Relaxed point defects in SnGeO4 (P21/c)

Each is one defect in a periodic cell, named by the atoms that it adds and removes. Nearby atoms may have rearranged, and its site needn't be the most stable one. Unless it was free, the lattice is the bulk crystal's, which may come from another functional.

One O vacancy (Ge16O63Sn16), relaxed in r2SCAN:
95
Lattice="6.0785 0 9.0612 -0.0235 0 18.138 -6.0903 -9.2383 0.0078" pbc="T T T"
Ge -4.503 -6.853 2.346
Sn -1.539 -2.336 2.252
O 0.083 -1.367 3.13
O -3.107 -6.105 3.217
O -4.687 -8.295 3.614
O -1.421 -3.831 3.623
O -1.426 -5.573 5.414
O 1.401 -0.794 5.43
O -2.963 -7.713 5.852
O -0.115 -3.281 5.916
Ge -1.545 -6.939 6.789
Sn 1.513 -2.344 6.759
O 3.106 -1.368 7.643
O -0.129 -6.16 7.729
O -2.969 -5.966 7.653
O -0.115 -1.533 7.705
O -4.498 -8.474 8.125
O 1.613 -3.848 8.142
O -1.685 -8.289 8.162
O -1.645 -3.653 8.184
Ge 2.999 -0.039 9.03
Sn -0.028 -4.61 9.051
Sn -0.057 -9.092 9.221
O 1.576 -5.632 9.925
O 1.584 -0.99 9.92
O -1.646 -5.414 9.963
O 4.392 -0.849 9.952
O -3.189 -7.939 10.421
O 0.083 -3.112 10.415
O 2.909 -3.308 10.462
Sn -1.434 -7.086 11.155
Ge -4.537 -6.939 11.327
Ge 1.497 -2.319 11.327
O 0.095 -6.018 12.147
O -3.073 -6.199 12.194
O 2.912 -1.541 12.247
O 0.082 -1.359 12.208
O -1.427 -8.479 12.673
O -4.683 -8.284 12.729
O -1.413 -3.835 12.683
O 1.398 -3.677 12.728
Sn -3.044 -4.672 13.56
Ge -0.019 -4.591 13.634
Sn 3.031 -4.586 13.641
Sn 3.022 -0.002 13.583
Ge 6.055 -0.019 13.594
O -1.424 -5.58 14.476
O 1.388 -5.425 14.504
O 4.636 -0.967 14.473
O 1.394 -0.779 14.523
O -0.127 -7.897 14.988
O -2.959 -7.728 14.955
O -0.112 -3.245 15.026
O 3.098 -3.068 14.974
Ge -1.546 -6.936 15.868
Sn 1.493 -6.94 15.863
Ge 4.536 -2.303 15.866
Sn 1.472 -2.244 15.933
O -2.969 -5.973 16.738
O -0.133 -6.144 16.784
O -0.156 -1.441 16.839
O 3.118 -1.326 16.763
O 1.601 -3.82 17.217
O -4.505 -8.411 17.272
O -1.658 -8.273 17.278
O -1.648 -3.658 17.276
Ge -3.067 -4.632 18.124
Sn -0.024 -4.625 18.132
Ge 3.014 -4.622 18.125
Sn 6.051 -0.011 18.122
Ge -3.088 -9.23 18.156
O 1.603 -5.584 18.995
O 1.583 -0.933 19.037
O -1.657 -5.421 19.052
O 4.423 -0.779 19.064
O 0.099 -7.723 19.478
O 2.918 -3.264 19.521
O 0.082 -3.12 19.49
O -3.18 -7.867 19.564
Sn -1.513 -6.928 20.409
Ge 1.49 -2.316 20.402
Sn 4.537 -2.313 20.399
O 0.099 -5.97 21.271
O 2.907 -1.531 21.323
O -1.443 -8.452 21.745
O 1.407 -3.678 21.79
Ge -0.02 -4.629 22.662
Sn 3.014 -0.007 22.654
Ge 6.059 -0.001 22.664
O 4.633 -0.955 23.533
O 1.398 -5.427 23.572
O 3.137 -3.129 24.001
O -0.139 -7.881 24.052
Sn 1.483 -6.938 24.932
Ge 4.537 -2.288 24.95
